Relaxed structures from a DFT study of these cases:
- bis(cyclopentadienyl)dimethylhafnium adsorbed on a full inhibitor layer of butylphosphonic acid (bound by BuPO3H2 → PC4H10O3* + ½ H2; 5.4 per nm²) on bare W(110)
- the reaction [C4H10O3P]H* + HfCp2Me2 → [C4H10O3P]Hf(C5H5)2Me* + CH4 (HfCp2Me2 = bis(cyclopentadienyl)dimethylhafnium) at a full inhibitor layer of butylphosphonic acid (bound by BuPO3H2 → PC4H10O3* + ½ H2; 5.4 per nm²) on bare W(110)
- the reaction HfCp2Me2 → Hf(C5H5)2Me* + Me* (HfCp2Me2 = bis(cyclopentadienyl)dimethylhafnium) at a full inhibitor layer of butylphosphonic acid (bound by BuPO3H2 → PC4H10O3* + ½ H2; 5.4 per nm²) on bare W(110)
- bis(cyclopentadienyl)dimethylhafnium adsorbed on a full inhibitor layer of butylphosphonic acid (bound by BuPO3H2 → PC4H10O3* + ½ H2; 5.4 per nm²), less one molecule per cell, on bare W(110)
- the reaction [C4H9O3P]H* + HfCp2Me2 → [C4H9O3P]Hf(C5H5)2Me* + CH4 (HfCp2Me2 = bis(cyclopentadienyl)dimethylhafnium) at a full inhibitor layer of butylphosphonic acid (bound by BuPO3H2 → PC4H10O3* + ½ H2; 5.4 per nm²), less one molecule per cell, on bare W(110)
- the reaction HfCp2Me2 → Hf(C5H5)2Me* + Me* (HfCp2Me2 = bis(cyclopentadienyl)dimethylhafnium) at a full inhibitor layer of butylphosphonic acid (bound by BuPO3H2 → PC4H10O3* + ½ H2; 5.4 per nm²), less one molecule per cell, on bare W(110)

They can include metastable forms and reference structures, such as a clean host or a free molecule. Learned potentials proposed many of the starting structures, and made any amorphous part.

A slab (C44H96HfO24P8W84), relaxed in r2SCAN+rVV10 with the first 42 atoms held:
257
Lattice="12.9382 0 0 -5.9863 11.47 0 0 0 35" pbc="T T F"
W 3.862 0.273 6
W 11.586 0.819 6
W 6.373 1.365 6
W 1.159 1.912 6
W 8.883 2.458 6
W 3.669 3.004 6
W -1.545 3.55 6
W 6.179 4.096 6
W 0.965 4.643 6
W 8.69 5.189 6
W 3.476 5.735 6
W -1.738 6.281 6
W 5.986 6.827 6
W 0.772 7.374 6
W 8.497 7.92 6
W 3.283 8.466 6
W -1.931 9.012 6
W 5.793 9.558 6
W 0.579 10.104 6
W -4.635 10.651 6
W 3.09 11.197 6
W 0 0 8.235
W 7.724 0.546 8.235
W 2.51 1.092 8.235
W 10.235 1.639 8.235
W 5.021 2.185 8.235
W -0.193 2.731 8.235
W 7.531 3.277 8.235
W 2.317 3.823 8.235
W 10.042 4.37 8.235
W 4.828 4.916 8.235
W -0.386 5.462 8.235
W 7.338 6.008 8.235
W 2.124 6.554 8.235
W -3.09 7.101 8.235
W 4.635 7.647 8.235
W -0.579 8.193 8.235
W 7.145 8.739 8.235
W 1.931 9.285 8.235
W -3.283 9.832 8.235
W 4.441 10.378 8.235
W -0.772 10.924 8.235
W 8.486 7.908 10.449
W -1.929 9.018 10.443
W 3.861 0.282 10.469
W 11.592 0.833 10.473
W 6.378 1.371 10.479
W 1.153 1.904 10.475
W 8.903 2.472 10.471
W 3.667 3.011 10.48
W -1.551 3.525 10.46
W 6.183 4.105 10.478
W 0.969 4.638 10.475
W 8.691 5.181 10.479
W 3.48 5.74 10.473
W -1.727 6.274 10.454
W 5.977 6.82 10.475
W 0.785 7.395 10.464
W 3.277 8.458 10.464
W 5.781 9.556 10.477
W 0.573 10.101 10.457
W -4.646 10.653 10.457
W 3.09 11.2 10.478
W -0.395 5.446 12.549
W 7.705 0.549 12.597
W 2.333 3.829 12.639
W -3.055 7.136 12.612
W -3.305 9.822 12.576
W 4.438 10.362 12.6
W 0.005 0 12.672
W 2.528 1.063 12.673
W 10.235 1.64 12.722
W 5.021 2.199 12.681
W -0.195 2.709 12.698
W 7.559 3.278 12.68
W 10.056 4.375 12.7
W 4.848 4.927 12.712
W 7.386 5.992 12.701
W 2.081 6.575 12.66
W 4.607 7.631 12.691
W -0.574 8.19 12.667
W 7.123 8.712 12.657
W 1.939 9.33 12.689
W -0.794 10.927 12.652
O 9.998 1.367 14.835
O 5.082 2.28 14.838
O -0.054 2.666 14.845
O 7.512 3.175 14.774
O 9.963 4.743 14.823
O 5.029 5.026 14.806
O 7.7 5.984 14.784
O -3.051 7.264 14.772
O -0.438 8.126 14.795
O 7.116 8.752 14.766
O 1.863 9.281 14.807
O -1.025 10.914 14.831
O 6.947 11.306 14.815
O 2.722 0.829 14.888
O 1.695 6.752 14.862
O 4.551 7.499 14.874
O -3.305 9.804 14.855
O 2.346 3.579 15.027
H -3.068 8.833 15.048
H 2.868 2.742 15.089
H 6.3 0.158 15.291
P 9.155 6.002 15.258
P 1.007 8.118 15.284
H 4.624 8.988 15.314
P -2.462 11.083 15.324
P 6.477 2.299 15.444
H 0.907 5.687 15.359
P 6.532 9.975 15.443
O 7.044 0.808 15.457
O 4.944 9.937 15.451
P 0.881 3.479 15.686
P 4.729 6.213 15.697
H 10.154 3.771 15.84
H 12.287 0.898 15.873
O 0.414 4.933 15.888
H 2.657 6.201 15.925
P 10.307 1.623 16.276
O 3.417 5.952 16.53
O 11.726 1.085 16.679
O 10.24 3.127 16.655
H 6.696 5.656 16.825
H 6.444 7.364 16.831
C 5.941 6.412 17.014
H -1.601 9.019 16.967
C 6.436 2.891 17.144
H 5.941 3.861 17.075
C 9.176 5.997 17.054
C 1.026 8.091 17.084
C 7.133 9.979 17.149
C -2.385 11.013 17.116
H 1.469 1.76 17.164
H 3.174 8.245 17.224
H 7.818 9.128 17.213
H -5.188 10.878 17.224
H 8.255 0.896 17.274
C 1.066 2.768 17.309
H -1.767 5.196 17.32
H 4.469 0.151 17.372
H 7.486 3.091 17.393
H 8.611 5.109 17.357
H 8.598 6.863 17.387
H 0.88 7.05 17.391
H 0.158 8.645 17.436
H 2.316 9.753 17.414
H 3.576 11.219 17.447
H 2.73 0.042 17.545
C 9.31 0.808 17.518
H -1.88 6.919 17.59
H 0.045 2.634 17.672
C -2.402 5.972 17.749
C 2.292 8.697 17.683
C -2.19 9.602 17.68
H -3.156 9.093 17.752
H 2.909 3.712 17.976
H 4.707 2.001 18.07
H 6.174 1.037 18.229
C 5.787 2.064 18.242
H 5.429 10.752 18.21
C 1.878 3.573 18.317
H 5.609 9.012 18.347
C 6.162 9.956 18.323
H 1.452 4.577 18.398
C 5.412 6.316 18.441
H 4.826 5.398 18.56
H 4.71 7.131 18.635
C 9.61 1.366 18.914
H 9.315 2.42 18.949
H 2.799 6.411 19.039
H -0.588 10.194 18.989
H 10.691 1.353 19.106
C -1.516 9.611 19.053
C -2.596 5.705 19.239
C 2.38 8.535 19.197
H 9.759 4.783 19.35
H 7.218 5.527 19.307
H -1.213 8.591 19.314
H 7.103 7.271 19.363
C 6.519 6.351 19.486
H 3.352 8.927 19.521
H 2.395 1.937 19.613
C 6.03 2.677 19.617
H 5.596 3.68 19.631
H -0.662 4.79 19.568
H 1.19 6.769 19.63
C 6.93 10.147 19.626
H -5.457 11.095 19.572
C 1.853 2.888 19.681
H -3.206 6.505 19.68
C 2.23 7.094 19.668
H 1.62 9.16 19.679
H 7.692 9.365 19.706
H 7.832 0.526 19.78
H 7.108 2.817 19.758
H 0.817 2.624 19.928
H -2.799 11.147 19.908
C 8.898 0.6 20.022
C -1.291 5.572 20.004
H -0.731 6.508 19.969
H 3.285 11.042 20.044
C -2.397 10.164 20.164
H -3.243 9.499 20.348
H 3.437 4.098 20.544
H 4.38 1.73 20.658
H 2.578 6.968 20.695
H 5.895 0.848 20.779
C 5.461 1.85 20.757
C 2.432 3.751 20.793
C 5.979 6.27 20.908
H 5.488 9.2 20.933
C 6.055 10.131 20.867
H 5.34 10.956 20.855
H 1.81 4.635 20.95
H -1.457 5.326 21.055
H 5.476 5.316 21.088
H 5.247 7.057 21.102
H -1.843 10.263 21.098
C 9.08 1.252 21.387
H 8.651 2.257 21.402
H 1.25 10.346 21.523
H 10.141 1.347 21.635
H 6.775 6.369 21.65
H 5.654 2.319 21.725
H 2.49 3.205 21.737
H 0.497 7.774 21.729
H 3.289 8.897 21.84
H 6.648 10.216 21.78
H 8.604 0.676 22.185
C 0.554 9.944 22.245
C 0.153 8.587 22.351
C 3.399 8.623 22.878
H 2.55 6.557 22.953
C -0.133 10.68 23.237
H 5.953 0.268 23.423
C -0.769 8.49 23.415
C 2.998 7.395 23.465
H -1.239 7.585 23.769
H 4.306 10.445 23.774
C 3.939 9.437 23.896
C -0.94 9.781 23.965
Hf 1.481 9.129 24.396
C 3.313 7.451 24.844
H -1.553 10.029 24.818
H 8.178 0.403 24.876
C 3.883 8.713 25.11
C 1.791 11.059 25.491
H 3.124 6.674 25.567
H 0.452 6.907 25.895
H 0.841 11.415 25.904
C 0.647 7.963 26.117
H 4.196 9.075 26.077
H 2.487 10.926 26.326
H -0.299 8.393 26.461
H 1.346 7.982 26.96

A slab (C44H96HfO24P8W84), relaxed in r2SCAN+rVV10 with the first 42 atoms held:
257
Lattice="12.9382 0 0 -5.9863 11.47 0 0 0 35" pbc="T T F"
W 3.862 0.273 6
W 11.586 0.819 6
W 6.373 1.365 6
W 1.159 1.912 6
W 8.883 2.458 6
W 3.669 3.004 6
W -1.545 3.55 6
W 6.179 4.096 6
W 0.965 4.643 6
W 8.69 5.189 6
W 3.476 5.735 6
W -1.738 6.281 6
W 5.986 6.827 6
W 0.772 7.374 6
W 8.497 7.92 6
W 3.283 8.466 6
W -1.931 9.012 6
W 5.793 9.558 6
W 0.579 10.104 6
W -4.635 10.651 6
W 3.09 11.197 6
W 0 0 8.235
W 7.724 0.546 8.235
W 2.51 1.092 8.235
W 10.235 1.639 8.235
W 5.021 2.185 8.235
W -0.193 2.731 8.235
W 7.531 3.277 8.235
W 2.317 3.823 8.235
W 10.042 4.37 8.235
W 4.828 4.916 8.235
W -0.386 5.462 8.235
W 7.338 6.008 8.235
W 2.124 6.554 8.235
W -3.09 7.101 8.235
W 4.635 7.647 8.235
W -0.579 8.193 8.235
W 7.145 8.739 8.235
W 1.931 9.285 8.235
W -3.283 9.832 8.235
W 4.441 10.378 8.235
W -0.772 10.924 8.235
W -1.93 9.023 10.445
W 3.858 0.28 10.469
W 11.593 0.833 10.472
W 6.382 1.37 10.476
W 1.158 1.911 10.482
W 8.9 2.469 10.468
W 3.671 3.017 10.475
W -1.554 3.525 10.459
W 6.181 4.103 10.472
W 0.967 4.639 10.48
W 8.686 5.176 10.472
W 3.476 5.732 10.48
W -1.728 6.277 10.451
W 5.977 6.819 10.478
W 0.784 7.394 10.464
W 8.489 7.914 10.451
W 3.278 8.456 10.465
W 5.784 9.556 10.48
W 0.572 10.101 10.458
W -4.644 10.648 10.46
W 3.093 11.199 10.479
W 7.709 0.552 12.601
W 2.53 1.076 12.626
W -0.402 5.448 12.551
W -3.057 7.13 12.571
W -3.301 9.823 12.622
W 4.445 10.36 12.603
W -0.792 10.922 12.647
W 10.231 1.638 12.721
W 5.031 2.201 12.657
W -0.207 2.708 12.708
W 7.553 3.28 12.679
W 2.32 3.838 12.717
W 10.044 4.372 12.679
W 4.84 4.917 12.718
W 7.379 5.991 12.677
W 2.075 6.577 12.666
W 4.611 7.631 12.692
W -0.574 8.19 12.67
W 7.133 8.712 12.664
W 1.94 9.335 12.683
W -5.975 11.466 12.676
O 10.007 1.368 14.843
O -0.099 2.675 14.812
O 7.483 3.193 14.785
O 2.238 3.707 14.848
O 9.963 4.754 14.838
O 5.029 5.024 14.802
O 7.677 6.003 14.814
O 1.711 6.767 14.842
O -3.02 7.216 14.842
O -0.427 8.121 14.789
O 7.14 8.751 14.78
O 1.86 9.303 14.798
O -0.964 10.885 14.846
O 6.993 11.312 14.811
O 5.073 2.252 14.858
O 4.561 7.497 14.878
O -3.3 9.827 14.851
O 2.896 0.87 15.032
H 3.594 1.591 15.095
H -3.318 8.142 15.06
H 6.353 0.133 15.286
P 9.098 5.923 15.315
P 1.025 8.121 15.269
H 4.66 9 15.317
O 7.08 0.808 15.433
H 0.742 5.681 15.379
P 6.569 9.99 15.445
P -2.394 10.922 15.369
P 6.48 2.283 15.451
O 4.98 9.948 15.452
P 0.902 3.544 15.561
P 4.708 6.203 15.696
O 0.23 4.947 15.835
H 12.33 0.991 15.89
H 10.189 3.732 15.882
H 2.63 6.152 15.887
P 10.32 1.598 16.285
O 3.392 5.937 16.511
O 11.742 1.074 16.688
O 10.229 3.101 16.684
H 6.653 5.623 16.849
H 6.419 7.337 16.862
H 1.517 1.819 17.033
C 5.906 6.388 17.032
H -1.637 8.834 17.042
H 5.925 3.814 17.101
C 9.137 5.936 17.107
C 1.037 8.105 17.069
C 1.11 2.825 17.188
C 6.431 2.849 17.158
H 3.186 8.184 17.231
H 7.872 9.167 17.209
C 7.165 9.999 17.152
H -5.184 10.915 17.241
C -2.316 10.867 17.164
H 8.276 0.851 17.272
H -1.786 5.159 17.32
H 7.477 3.052 17.416
H 8.563 5.053 17.407
H 8.56 6.803 17.442
H 0.85 7.073 17.383
H 0.187 8.696 17.405
H 2.379 9.724 17.389
H -1.423 11.437 17.422
C 9.33 0.772 17.523
H 3.606 11.186 17.451
H 0.092 2.688 17.561
H -3.166 11.413 17.58
H -1.933 6.856 17.694
C 2.317 8.674 17.673
C -2.193 9.457 17.747
C -2.437 5.892 17.795
H -3.184 9.001 17.826
H 2.952 3.741 17.882
H 4.707 1.913 18.051
H 6.194 0.981 18.225
C 5.783 1.999 18.24
C 1.919 3.6 18.217
H 5.448 10.725 18.225
H 1.499 4.605 18.321
H 5.646 8.983 18.318
C 6.19 9.933 18.321
C 5.363 6.285 18.453
H 4.771 5.37 18.559
H 4.665 7.103 18.648
C 9.618 1.33 18.922
H 9.309 2.38 18.957
H 10.698 1.331 19.116
H 2.731 6.393 19.077
C -1.525 9.457 19.123
H -0.585 10.022 19.06
C 2.382 8.532 19.192
H 9.75 4.596 19.321
C -2.622 5.535 19.268
H 7.163 5.486 19.326
H 7.045 7.229 19.403
H -1.242 8.433 19.391
H 2.435 1.939 19.482
H -0.66 4.655 19.513
C 6.461 6.307 19.509
H 3.365 8.89 19.521
C 5.998 2.61 19.62
C 1.882 2.884 19.566
H 5.549 3.607 19.63
H 1.118 6.818 19.616
C 6.952 10.098 19.63
H -5.444 11.052 19.602
C 2.168 7.106 19.68
H 1.642 9.193 19.656
H 7.721 9.321 19.69
H 7.845 0.48 19.787
H 0.846 2.601 19.79
H 7.072 2.764 19.775
H -3.244 6.294 19.759
C 8.911 0.556 20.027
C -1.311 5.373 20.019
H -2.783 11.025 19.956
H 3.303 11 20.043
H -0.778 6.324 20.077
C -2.397 10.039 20.227
H -3.254 9.391 20.42
H 3.438 4.086 20.491
H 4.348 1.642 20.641
C 2.433 3.72 20.712
H 2.483 6.984 20.718
H 5.87 0.774 20.771
C 5.426 1.772 20.75
H 1.799 4.594 20.883
C 5.912 6.206 20.927
H 5.523 9.098 20.911
C 6.075 10.038 20.868
H 5.347 10.853 20.875
H -1.472 5.024 21.042
H 5.432 5.239 21.098
H 5.158 6.974 21.117
H -1.842 10.143 21.159
C 9.094 1.202 21.394
H 8.669 2.21 21.413
H 1.217 10.286 21.534
H 10.155 1.293 21.644
H 2.481 3.15 21.643
H 5.606 2.238 21.722
H 6.698 6.322 21.675
H 0.501 7.713 21.832
H 3.309 8.907 21.842
H 6.665 10.111 21.784
H 8.615 0.625 22.188
C 0.549 9.897 22.286
C 0.167 8.539 22.442
C 3.439 8.647 22.881
H 2.615 6.572 22.993
C -0.118 10.653 23.278
H 5.959 0.246 23.431
C 3.063 7.421 23.489
C -0.722 8.462 23.535
H 4.346 10.486 23.74
H -1.17 7.562 23.928
C 3.991 9.476 23.88
C -0.893 9.766 24.053
Hf 1.548 9.153 24.431
H 8.223 0.449 24.809
C 3.403 7.495 24.86
H -1.484 10.03 24.916
C 3.965 8.765 25.102
C 1.866 11.119 25.46
H 3.236 6.725 25.596
H 6.911 0.007 25.893
H 0.581 6.965 26.017
H 4.291 9.142 26.059
C 0.777 8.027 26.205
H 2.589 11.018 26.276
H -0.16 8.461 26.569
H 1.503 8.073 27.024

A slab (C32H80O24P8W84), relaxed in r2SCAN+rVV10 with the first 42 atoms held:
228
Lattice="12.9382 0 0 -5.9863 11.47 0 0 0 30" pbc="T T F"
W 3.862 0.273 6
W 11.586 0.819 6
W 6.373 1.365 6
W 1.159 1.912 6
W 8.883 2.458 6
W 3.669 3.004 6
W -1.545 3.55 6
W 6.179 4.096 6
W 0.965 4.643 6
W 8.69 5.189 6
W 3.476 5.735 6
W -1.738 6.281 6
W 5.986 6.827 6
W 0.772 7.374 6
W 8.497 7.92 6
W 3.283 8.466 6
W -1.931 9.012 6
W 5.793 9.558 6
W 0.579 10.104 6
W -4.635 10.651 6
W 3.09 11.197 6
W 0 0 8.235
W 7.724 0.546 8.235
W 2.51 1.092 8.235
W 10.235 1.639 8.235
W 5.021 2.185 8.235
W -0.193 2.731 8.235
W 7.531 3.277 8.235
W 2.317 3.823 8.235
W 10.042 4.37 8.235
W 4.828 4.916 8.235
W -0.386 5.462 8.235
W 7.338 6.008 8.235
W 2.124 6.554 8.235
W -3.09 7.101 8.235
W 4.635 7.647 8.235
W -0.579 8.193 8.235
W 7.145 8.739 8.235
W 1.931 9.285 8.235
W -3.283 9.832 8.235
W 4.441 10.378 8.235
W -0.772 10.924 8.235
W -1.929 9.023 10.446
W 3.858 0.28 10.469
W 11.593 0.833 10.472
W 6.382 1.37 10.476
W 1.159 1.911 10.482
W 8.901 2.469 10.467
W 3.672 3.017 10.474
W -1.554 3.526 10.458
W 6.181 4.103 10.472
W 0.967 4.639 10.48
W 8.686 5.176 10.472
W 3.476 5.732 10.48
W -1.728 6.278 10.451
W 5.977 6.82 10.478
W 0.784 7.394 10.465
W 8.489 7.915 10.451
W 3.278 8.455 10.465
W 5.784 9.556 10.48
W 0.571 10.101 10.458
W -4.644 10.648 10.46
W 3.093 11.199 10.478
W 7.709 0.552 12.6
W 2.53 1.076 12.626
W -0.402 5.447 12.551
W -3.057 7.131 12.571
W -3.301 9.824 12.623
W 4.444 10.36 12.601
W -0.791 10.922 12.647
W 10.232 1.639 12.719
W 5.032 2.201 12.657
W -0.207 2.708 12.708
W 7.553 3.279 12.679
W 2.32 3.838 12.716
W 10.044 4.371 12.68
W 4.841 4.916 12.716
W 7.379 5.992 12.677
W 2.074 6.577 12.666
W 4.611 7.632 12.693
W -0.573 8.19 12.672
W 7.133 8.713 12.666
W 1.941 9.336 12.684
W -5.975 11.465 12.677
O 10.012 1.352 14.837
O -0.097 2.677 14.81
O 7.483 3.194 14.787
O 2.237 3.711 14.844
O 9.959 4.757 14.835
O 5.03 5.021 14.799
O 7.672 6.004 14.814
O 1.711 6.768 14.84
O -3.024 7.218 14.843
O -0.421 8.126 14.793
O 7.142 8.748 14.782
O 1.866 9.304 14.799
O -3.3 9.828 14.849
O -0.962 10.885 14.846
O 6.992 11.307 14.816
O 5.075 2.252 14.86
O 4.559 7.494 14.878
O 2.901 0.871 15.04
H 3.603 1.59 15.097
H -3.323 8.143 15.058
H 6.358 0.132 15.284
P 9.093 5.925 15.314
P 1.031 8.122 15.274
H 4.662 8.994 15.325
O 7.084 0.807 15.43
H 0.738 5.683 15.377
P -2.392 10.921 15.37
P 6.482 2.282 15.452
O 4.983 9.94 15.468
P 6.57 9.985 15.452
P 0.902 3.547 15.559
P 4.703 6.198 15.694
O 0.227 4.948 15.832
H 12.335 0.98 15.886
H 10.179 3.726 15.868
H 2.624 6.148 15.879
P 10.323 1.591 16.278
O 3.385 5.929 16.502
O 11.749 1.081 16.685
O 10.217 3.095 16.67
H 6.642 5.622 16.859
H 6.403 7.336 16.874
H 1.524 1.825 17.029
C 5.891 6.384 17.036
H -1.655 8.81 17.009
H 5.921 3.802 17.113
C 9.129 5.933 17.106
C 1.039 8.107 17.075
C 1.119 2.831 17.187
C 6.434 2.84 17.162
H 7.863 9.146 17.218
C 7.17 9.99 17.16
C -2.312 10.849 17.165
H -5.163 10.896 17.245
H 8.285 0.836 17.275
H -1.798 5.144 17.295
H 3.179 8.112 17.317
H 7.48 3.047 17.417
H 8.543 5.056 17.4
H 8.562 6.806 17.445
H 0.836 7.078 17.39
H 0.192 8.709 17.397
H 2.434 9.69 17.355
H -1.415 11.411 17.428
C 9.341 0.77 17.524
H 3.627 11.185 17.471
H 0.104 2.695 17.568
H -3.158 11.395 17.588
H -1.937 6.827 17.726
C 2.318 8.661 17.698
C -2.197 9.431 17.727
C -2.446 5.862 17.794
H -3.191 8.983 17.815
H 2.971 3.742 17.857
H 4.719 1.89 18.058
H 6.211 0.961 18.212
C 5.796 1.977 18.24
C 1.942 3.605 18.206
H 5.482 10.762 18.243
H 1.528 4.613 18.316
H 5.619 9.014 18.32
C 6.196 9.944 18.331
C 5.335 6.276 18.453
H 4.748 5.357 18.554
H 4.629 7.089 18.642
C 9.63 1.358 18.91
H 9.3 2.402 18.925
H -0.562 9.96 19.014
H 10.711 1.387 19.094
C -1.503 9.402 19.09
C 2.326 8.617 19.226
H 9.691 4.544 19.271
C -2.633 5.452 19.253
H 7.132 5.486 19.34
H -1.225 8.371 19.333
H -0.722 4.458 19.425
H 2.723 6.488 19.389
H 7.01 7.229 19.403
H 2.469 1.943 19.463
C 6.428 6.307 19.513
C 6.019 2.571 19.627
C 1.921 2.891 19.555
H 1.037 6.912 19.606
H 3.305 8.967 19.569
H 1.595 9.331 19.623
C 6.96 10.074 19.644
H -5.386 10.998 19.613
H 5.567 3.567 19.653
H 7.685 9.257 19.715
H 7.882 0.488 19.799
H 0.887 2.613 19.796
H 7.093 2.726 19.777
H -3.211 6.22 19.785
C 2.055 7.239 19.813
C 8.946 0.594 20.032
C -1.327 5.18 19.98
H -2.697 10.983 19.992
H -0.737 6.092 20.09
H 3.357 11.048 20.071
C -2.341 9.977 20.223
H -3.215 9.352 20.414
H 3.503 4.073 20.452
H 4.375 1.592 20.645
C 2.494 3.727 20.688
H 5.902 0.72 20.755
C 5.454 1.718 20.751
H 1.878 4.613 20.858
C 5.872 6.215 20.928
H 2.187 7.235 20.897
H 5.439 9.19 20.911
C 6.07 10.081 20.876
H 5.414 10.953 20.877
H -1.499 4.778 20.981
H 5.404 5.245 21.107
H 5.106 6.976 21.099
H -1.765 10.037 21.149
C 9.118 1.271 21.384
H 8.692 2.277 21.378
H 10.177 1.37 21.641
H 2.543 3.166 21.624
H 5.641 2.17 21.727
H 6.653 6.35 21.678
H 6.659 10.108 21.795
H 8.633 0.707 22.183

A slab (C40H86HfO21P7W84), relaxed in r2SCAN+rVV10 with the first 42 atoms held:
239
Lattice="12.9382 0 0 -5.9863 11.47 0 0 0 32.5" pbc="T T F"
W 3.862 0.273 6
W 11.586 0.819 6
W 6.373 1.365 6
W 1.159 1.912 6
W 8.883 2.458 6
W 3.669 3.004 6
W -1.545 3.55 6
W 6.179 4.096 6
W 0.965 4.643 6
W 8.69 5.189 6
W 3.476 5.735 6
W -1.738 6.281 6
W 5.986 6.827 6
W 0.772 7.374 6
W 8.497 7.92 6
W 3.283 8.466 6
W -1.931 9.012 6
W 5.793 9.558 6
W 0.579 10.104 6
W -4.635 10.651 6
W 3.09 11.197 6
W 0 0 8.235
W 7.724 0.546 8.235
W 2.51 1.092 8.235
W 10.235 1.639 8.235
W 5.021 2.185 8.235
W -0.193 2.731 8.235
W 7.531 3.277 8.235
W 2.317 3.823 8.235
W 10.042 4.37 8.235
W 4.828 4.916 8.235
W -0.386 5.462 8.235
W 7.338 6.008 8.235
W 2.124 6.554 8.235
W -3.09 7.101 8.235
W 4.635 7.647 8.235
W -0.579 8.193 8.235
W 7.145 8.739 8.235
W 1.931 9.285 8.235
W -3.283 9.832 8.235
W 4.441 10.378 8.235
W -0.772 10.924 8.235
W -1.54 3.548 10.436
W 3.863 0.282 10.471
W 11.586 0.826 10.471
W 6.372 1.367 10.479
W 1.153 1.909 10.475
W 8.893 2.458 10.461
W 3.666 3.013 10.483
W 6.183 4.1 10.479
W 0.971 4.639 10.477
W 8.692 5.19 10.473
W 3.482 5.736 10.48
W -1.728 6.284 10.453
W 5.981 6.82 10.485
W 0.786 7.394 10.464
W 8.488 7.909 10.459
W 3.286 8.459 10.475
W -1.935 9.017 10.451
W 5.787 9.552 10.489
W 0.572 10.105 10.466
W -4.648 10.653 10.464
W 3.08 11.183 10.456
W 7.727 0.55 12.641
W 10.239 1.637 12.57
W 7.572 3.274 12.647
W 10.065 4.372 12.641
W -0.399 5.453 12.551
W -3.055 7.119 12.64
W -3.311 9.815 12.59
W -0.792 10.921 12.649
W 0.003 0.029 12.683
W 2.539 1.066 12.661
W 5.048 2.195 12.683
W -0.216 2.733 12.705
W 2.33 3.827 12.652
W 4.843 4.913 12.735
W 7.375 5.999 12.688
W 2.067 6.562 12.671
W 4.608 7.616 12.691
W -0.586 8.187 12.673
W 7.124 8.725 12.686
W 1.938 9.324 12.677
W 4.442 10.377 12.656
O 5.232 2.209 14.846
O 4.967 5.031 14.833
O 7.615 5.994 14.839
O -3.021 7.126 14.819
O -0.464 8.148 14.806
O 7.021 8.845 14.842
O 1.853 9.269 14.785
O 6.888 11.413 14.814
O 2.757 0.86 14.862
O -0.179 2.705 14.856
O 7.631 3.165 14.863
O 1.646 6.745 14.897
O 4.541 7.521 14.893
O -3.275 9.834 14.891
O -0.988 10.935 14.904
O 2.29 3.474 15.045
O 9.766 4.586 14.959
O 4.746 10.096 14.991
O 7.333 0.704 15.086
H 2.734 2.582 15.05
H 9.071 3.869 15.056
H -2.93 8.926 15.085
H 4.403 9.162 15.103
H 0.657 11.465 15.134
P 9.043 6 15.331
P 0.983 8.123 15.286
P 6.339 10.107 15.33
P -2.427 11.13 15.345
P 6.642 2.14 15.382
H 0.893 5.624 15.45
P 0.828 3.409 15.704
P 4.69 6.232 15.716
O 0.477 4.879 16.033
H 2.619 6.249 15.952
O 3.38 6.021 16.566
H 6.586 7.18 16.733
H -1.655 5.554 16.803
H 6.488 5.464 17.02
C 5.904 6.385 17.042
H 1.959 10.155 17
H 11.71 0.75 17.051
H 0.994 1.52 17.072
C 9.172 5.972 17.122
C 1.004 8.228 17.094
C 6.375 10.165 17.126
C -2.576 11.14 17.144
C 6.545 2.275 17.168
H 2.484 0.213 17.345
C 1.013 2.593 17.281
H 6.095 3.258 17.361
H -0.006 8.517 17.395
H -3.386 9.151 17.372
H 7.433 10.246 17.407
H 5.811 1.537 17.507
H 3.156 2.702 17.48
H 8.628 2.754 17.534
H 8.67 5.059 17.463
H 8.615 6.81 17.545
H 1.182 7.234 17.513
H 3.031 8.863 17.482
H 6.016 9.209 17.517
H 4.221 0.281 17.554
C -2.299 5.981 17.575
C 2.015 9.254 17.617
H 4.503 11.108 17.625
H -1.969 7.016 17.697
H -1.673 9.266 17.718
C 5.571 11.344 17.689
H 8.215 1.077 17.815
C -2.627 9.786 17.844
C 7.848 2.101 17.944
H 0.106 2.819 17.855
C 2.269 3.017 18.044
H 2.328 4.11 18.088
C 5.34 6.625 18.441
H 4.718 7.527 18.453
H 10.638 4.146 18.667
H 0.065 5.083 18.665
H 4.67 5.803 18.714
C -2.09 5.203 18.869
C 11.932 0.208 19.13
C 1.786 9.624 19.077
H 0.057 0.475 19.171
H 7.061 7.63 19.248
H 0.765 10.016 19.186
C -2.943 9.933 19.329
H 2.456 10.453 19.335
H 11.385 1.102 19.44
H 2.212 1.349 19.406
C 7.638 2.398 19.427
C -0.679 5.351 19.419
H 7.111 5.89 19.419
H -3.929 10.401 19.438
C 2.326 2.437 19.452
H 7.343 3.449 19.542
C 6.442 6.756 19.486
H 4.485 2.39 19.603
H -2.821 5.52 19.623
H -3.649 7.905 19.642
H -0.486 6.389 19.706
H 6.785 1.811 19.786
H -2.227 10.625 19.789
H 1.306 7.659 19.878
H 3.016 8.068 19.948
H 6.306 9.678 19.901
H 9.713 2.705 19.983
H 1.472 2.808 20.03
H -1.942 8.13 20.001
H 4.633 10.212 20.05
C 2.008 8.478 20.054
C -2.926 8.604 20.068
C 5.674 10.544 20.111
H 9.147 1.053 20.218
C 3.629 2.777 20.162
H 3.757 3.86 20.247
C 8.855 2.105 20.29
H -0.518 4.728 20.302
C 5.901 6.876 20.904
H 5.242 7.741 21.005
H -3.168 8.731 21.126
H 1.889 8.809 21.087
H 5.863 10.848 21.142
H 3.671 2.35 21.166
H 5.324 5.987 21.174
H 1.256 11.375 21.152
H 8.662 2.321 21.343
H -0.582 9.449 21.464
H 6.706 6.986 21.634
C 0.42 11.402 21.832
C -0.54 10.381 22.007
H 3.22 10.025 22.629
C 6.114 0.968 22.745
H 6.691 1.87 22.887
H 1.364 7.501 22.938
C -1.438 10.799 23.025
H 9.035 0.254 23.054
H -2.289 10.244 23.392
C 2.891 10.706 23.424
C 4.964 0.6 23.476
H -1.172 7.908 23.697
C 1.043 7.9 23.888
Hf 0.775 10.393 24.108
H 4.505 1.175 24.265
C -0.294 8.111 24.291
H 3.574 10.553 24.268
C 1.888 8.294 24.955
H 2.965 8.253 24.952
H 6.949 1.361 25.546
C -0.278 8.664 25.59
C 6.848 0.318 25.86
C 1.073 8.766 26.004
H -1.141 8.961 26.166
H 7.72 0.074 26.478
H 5.974 0.264 26.518
H 1.413 9.153 26.951
